Relaxed surfaces of MnIrRh3Ga3 (Fd-3m)

Miller indices refer to the conventional cell with roughly a = 12.1 Å. A slab's termination, or an adsorbate's site, needn't be the most stable one. Unless it was free, the lattice is the bulk crystal's, which may come from another functional.

A (110) slab (36 Ga, 12 Ir, 12 Mn and 36 Rh atoms, net moment 56.8 μB), relaxed in r2SCAN with the first 32 atoms held:
96
Lattice="8.521 0 0 0 12.0505 0 0 0 25.0448" pbc="T T F"
Mn 0 0 11.43
Mn 4.26 0 11.43
Ir 2.13 1.506 11.43
Rh 6.391 1.57 11.43
Ga 0.054 2.975 11.43
Ga 4.207 2.975 11.43
Ir 6.391 4.519 11.43
Rh 2.13 4.583 11.43
Ga 0 6.025 11.43
Ga 4.26 6.025 11.43
Ir 2.13 7.532 11.43
Rh 6.391 7.468 11.43
Ga 4.314 9.076 11.43
Ga 8.467 9.076 11.43
Rh 2.13 10.48 11.43
Ir 6.391 10.544 11.43
Ga 2.13 0.038 13.507
Rh 4.306 4.519 13.516
Rh 8.476 4.519 13.516
Rh 0.045 7.532 13.516
Rh 4.215 7.532 13.516
Ga 6.391 12.013 13.507
Rh 4.306 1.506 13.606
Rh 8.476 1.506 13.606
Mn 2.13 3.013 13.561
Ga 6.391 3.013 13.561
Ga 2.13 5.987 13.614
Ga 6.391 6.063 13.614
Ga 2.13 9.038 13.561
Mn 6.391 9.038 13.561
Rh 0.045 10.544 13.606
Rh 4.215 10.544 13.606
Ga 0 0 7.016
Ga 4.26 0 7.016
Mn 0 6.025 7.048
Mn 4.26 6.025 7.048
Ga 0.02 3.022 7.076
Ga 4.241 3.022 7.076
Ga 4.28 9.028 7.076
Ga 8.501 9.028 7.076
Rh 2.13 1.457 7.251
Ir 6.391 1.478 7.312
Ir 2.13 4.443 7.268
Rh 6.391 4.431 7.311
Rh 2.13 7.619 7.311
Ir 6.391 7.608 7.268
Ir 2.13 10.572 7.312
Rh 6.391 10.594 7.251
Ga 2.13 5.982 9.227
Ga 6.391 6.068 9.227
Ga 2.13 0.041 9.342
Rh 4.277 1.516 9.305
Rh 8.505 1.516 9.305
Mn 2.13 3.008 9.299
Ga 6.391 3.003 9.324
Ga 2.13 9.047 9.324
Mn 6.391 9.042 9.299
Rh 0.016 10.534 9.305
Rh 4.244 10.534 9.305
Ga 6.391 12.01 9.342
Rh 4.292 4.534 9.364
Rh 8.489 4.534 9.364
Rh 0.032 7.517 9.364
Rh 4.229 7.517 9.364
Ir 6.391 1.506 15.627
Rh 6.391 4.47 15.638
Rh 2.13 7.58 15.638
Ir 2.13 10.545 15.627
Ga 0 0 15.682
Ga 4.26 0 15.682
Rh 2.13 1.461 15.681
Ga 0.044 3.038 15.7
Ga 4.216 3.038 15.7
Ir 2.13 4.506 15.701
Mn 0 6.025 15.689
Mn 4.26 6.025 15.689
Ir 6.391 7.544 15.701
Ga 4.305 9.012 15.7
Ga 8.477 9.012 15.7
Rh 6.391 10.589 15.681
Rh 4.341 1.473 17.691
Rh 8.44 1.473 17.691
Rh 4.341 4.518 17.734
Rh 8.441 4.518 17.734
Rh 0.08 7.533 17.734
Rh 4.18 7.533 17.734
Rh 0.081 10.578 17.691
Rh 4.18 10.578 17.691
Ga 2.13 5.955 17.848
Ga 6.391 6.096 17.848
Ga 2.13 0.092 17.936
Mn 2.13 2.99 17.933
Ga 6.391 2.985 17.895
Ga 2.13 9.065 17.895
Mn 6.391 9.06 17.933
Ga 6.391 11.959 17.936

A (111) slab (24 Ga, 8 Ir, 8 Mn and 24 Rh atoms, net moment 36 μB), relaxed in r2SCAN with the first 24 atoms held:
64
Lattice="8.521 0 0 -4.2605 7.3794 0 0 0 27.3632" pbc="T T F"
Mn 0 0 11.518
Mn 4.26 0 11.518
Mn -2.13 3.69 11.518
Ga 2.13 3.69 11.518
Rh 0.045 2.486 12.425
Rh 4.215 2.486 12.425
Ir -2.13 6.149 12.388
Rh 2.13 6.097 12.425
Ga 2.13 1.168 13.236
Ga 6.391 1.23 13.192
Ga -0.054 4.951 13.236
Ga 4.314 4.951 13.236
Ir 2.13 3.69 14.127
Rh 4.306 0.026 14.164
Rh 8.476 0.026 14.164
Rh 6.391 3.638 14.164
Ga 0 2.46 14.997
Ga 4.26 2.46 14.997
Mn -2.13 6.149 14.997
Ga 2.13 6.149 14.997
Rh 2.13 1.282 15.83
Rh 0.045 4.894 15.83
Rh 4.215 4.894 15.83
Ir 6.391 1.23 15.867
Rh 0.079 2.505 7.382
Rh 4.182 2.505 7.382
Rh 2.13 6.058 7.382
Ir -2.13 6.149 7.48
Ga 2.13 1.227 7.89
Ga -0.002 4.921 7.89
Ga 4.263 4.921 7.89
Mn 6.391 1.23 7.956
Rh -2.13 3.702 8.922
Rh -4.25 7.373 8.922
Rh -0.011 7.373 8.922
Ir 2.13 3.69 8.995
Ga -0.049 2.432 9.805
Ga 4.309 2.432 9.805
Ga 2.13 6.206 9.805
Ga -2.13 6.149 9.888
Rh 2.13 1.273 10.642
Rh 0.037 4.898 10.642
Rh 4.224 4.898 10.642
Ir 6.391 1.23 10.659
Ga -2.13 3.746 16.753
Ga 2.13 3.69 16.761
Ga -4.212 7.351 16.753
Ga -0.049 7.351 16.753
Rh -0.025 2.445 17.523
Rh 4.286 2.445 17.523
Rh 2.13 6.178 17.523
Ir -2.13 6.149 17.56
Ga 6.391 1.23 18.498
Mn 2.13 1.198 18.658
Mn -0.028 4.936 18.658
Mn 4.288 4.936 18.658
Ir 2.13 3.69 19.217
Rh 4.342 0.047 19.276
Rh 8.439 0.047 19.276
Rh 6.391 3.595 19.276
Ga 0.097 2.516 20.083
Ga 4.164 2.516 20.083
Ga 2.13 6.038 20.083
Ga -2.13 6.149 20.079

A (311) slab (36 Ga, 12 Ir, 12 Mn and 36 Rh atoms, net moment 56.1 μB), relaxed in r2SCAN with the first 40 atoms held:
96
Lattice="8.521 0 0 -4.2605 14.1305 0 0 0 25.6372" pbc="T T F"
Ga -0.054 5.155 10.712
Ga 4.314 5.155 10.712
Ga 2.13 12.268 10.735
Ga -2.13 12.236 10.803
Rh -2.13 9.662 11.143
Rh 0.045 2.61 11.22
Rh 4.215 2.61 11.22
Ir 2.13 9.634 11.2
Mn 0 0 11.655
Mn 4.26 0 11.655
Mn -2.13 7.065 11.655
Ga 2.13 7.065 11.655
Ir 2.13 4.496 12.109
Rh 0.045 11.52 12.09
Rh 4.215 11.52 12.09
Rh 6.391 4.469 12.167
Ga 6.391 1.895 12.506
Ga 2.13 1.862 12.574
Ga -0.054 8.976 12.597
Ga 4.314 8.976 12.597
Rh 0.045 6.382 12.998
Rh 4.215 6.382 12.998
Ir -2.13 13.488 13.017
Rh 2.13 13.461 13.075
Ga 0 3.854 13.471
Ga 4.26 3.854 13.471
Mn -2.13 10.919 13.471
Ga 2.13 10.919 13.471
Rh -0.045 1.325 13.945
Rh 4.306 1.325 13.945
Ir -2.13 8.35 13.925
Rh 2.13 8.377 13.868
Ga -0.054 12.862 14.345
Ga 4.314 12.862 14.345
Ga 2.13 5.813 14.437
Ga 6.391 5.845 14.368
Rh 2.13 3.239 14.776
Ir 6.391 3.211 14.834
Rh 0.045 10.318 14.853
Rh 4.215 10.318 14.853
Ga 6.391 4.364 7.306
Rh 6.391 1.957 7.768
Rh -0.015 9.125 7.788
Rh 4.275 9.125 7.788
Mn 0.04 6.486 7.968
Mn 4.221 6.486 7.968
Mn 2.13 13.476 7.97
Ga -2.13 13.275 8.139
Rh 0 3.885 8.577
Rh 4.26 3.885 8.577
Ir -2.13 10.874 8.622
Rh 2.13 10.889 8.616
Ga 2.13 8.263 8.747
Ga -2.13 8.29 8.816
Ga -0.029 1.308 8.886
Ga 4.289 1.308 8.886
Ir 6.391 5.857 9.339
Rh -0.004 12.89 9.348
Rh 4.265 12.89 9.348
Rh 2.13 5.805 9.452
Ga 2.13 3.243 9.706
Ga 0.019 10.363 9.847
Ga 4.241 10.363 9.847
Mn 6.391 3.231 9.878
Rh 2.13 0.723 10.168
Ir 6.391 0.641 10.311
Rh 0.037 7.749 10.31
Rh 4.223 7.749 10.31
Mn 2.13 0.621 15.26
Ga 6.391 0.563 15.341
Mn 0.002 7.713 15.293
Mn 4.258 7.713 15.293
Rh -0.016 5.061 15.744
Rh 4.277 5.061 15.744
Ir 2.13 12.143 15.747
Rh -2.13 12.19 15.675
Ga -2.13 9.483 16.121
Ga 0.058 2.539 16.347
Ga 4.203 2.539 16.347
Ga 2.13 9.572 16.355
Rh 0.021 14.041 16.584
Rh 4.24 14.041 16.584
Rh 6.391 6.875 16.727
Ir 2.13 7.04 16.66
Ga 6.391 4.419 17.118
Mn 2.13 4.411 17.186
Ga 0.157 11.617 17.214
Ga 4.104 11.617 17.214
Rh 6.391 1.978 17.347
Ir 2.13 1.739 17.386
Rh -0.088 9.081 17.469
Rh 4.349 9.081 17.469
Ga 0.034 6.616 17.84
Ga 4.226 6.616 17.84
Ga -2.13 13.468 17.992
Ir -2.13 10.994 18.051

A (100) slab (24 Ga, 8 Ir, 8 Mn and 24 Rh atoms, net moment 39.2 μB), relaxed in r2SCAN:
64
Lattice="8.521 0 0 0 8.521 0 0 0 26.3905" pbc="T T F"
Mn 4.317 0 7.234
Ga 2.167 2.123 7.384
Ga 8.343 4.26 7.393
Ga 2.167 6.398 7.384
Ir 2.117 0 8.627
Rh 2.103 4.26 8.59
Rh 8.514 2.14 8.7
Rh 4.298 2.165 8.702
Rh 4.298 6.356 8.702
Rh 8.514 6.381 8.7
Rh 6.397 0 8.818
Ir 6.377 4.26 8.872
Ga 0.07 0 10.103
Ga 4.199 0 10.096
Ga 6.4 2.107 10.128
Ga 4.168 4.26 10.144
Ga 6.4 6.414 10.128
Mn 2.137 2.125 10.171
Ga 0.057 4.26 10.21
Mn 2.137 6.396 10.171
Rh 2.139 0 11.738
Ir 6.39 0 11.729
Rh 4.308 2.085 11.694
Rh 8.479 2.083 11.695
Ir 2.136 4.26 11.68
Rh 6.384 4.26 11.695
Rh 4.308 6.436 11.694
Rh 8.479 6.438 11.695
Ga 0.005 0 13.197
Ga 4.265 0 13.194
Ga 2.134 2.182 13.154
Ga 6.394 2.182 13.236
Mn 0 4.26 13.198
Mn 4.26 4.26 13.192
Ga 2.134 6.339 13.154
Ga 6.394 6.339 13.236
Ir 2.13 0 14.662
Rh 6.4 0 14.653
Rh 0.047 2.085 14.697
Rh 4.219 2.083 14.695
Rh 2.123 4.26 14.695
Ir 6.396 4.26 14.71
Rh 0.047 6.436 14.697
Rh 4.219 6.438 14.695
Mn 6.397 2.125 16.22
Ga 4.317 4.26 16.181
Ga 8.428 4.26 16.246
Mn 6.397 6.396 16.22
Ga 4.33 0 16.287
Ga 8.46 0 16.294
Ga 2.14 2.107 16.263
Ga 2.14 6.414 16.263
Ir 2.117 4.26 17.519
Rh 2.137 0 17.573
Rh 4.253 2.14 17.691
Rh 0.037 2.165 17.689
Rh 0.037 6.356 17.689
Rh 4.253 6.381 17.691
Ir 6.377 0 17.763
Rh 6.363 4.26 17.801
Ga 6.428 2.123 19.007
Ga 4.083 4.26 18.998
Ga 6.428 6.398 19.007
Mn 0.056 0 19.156
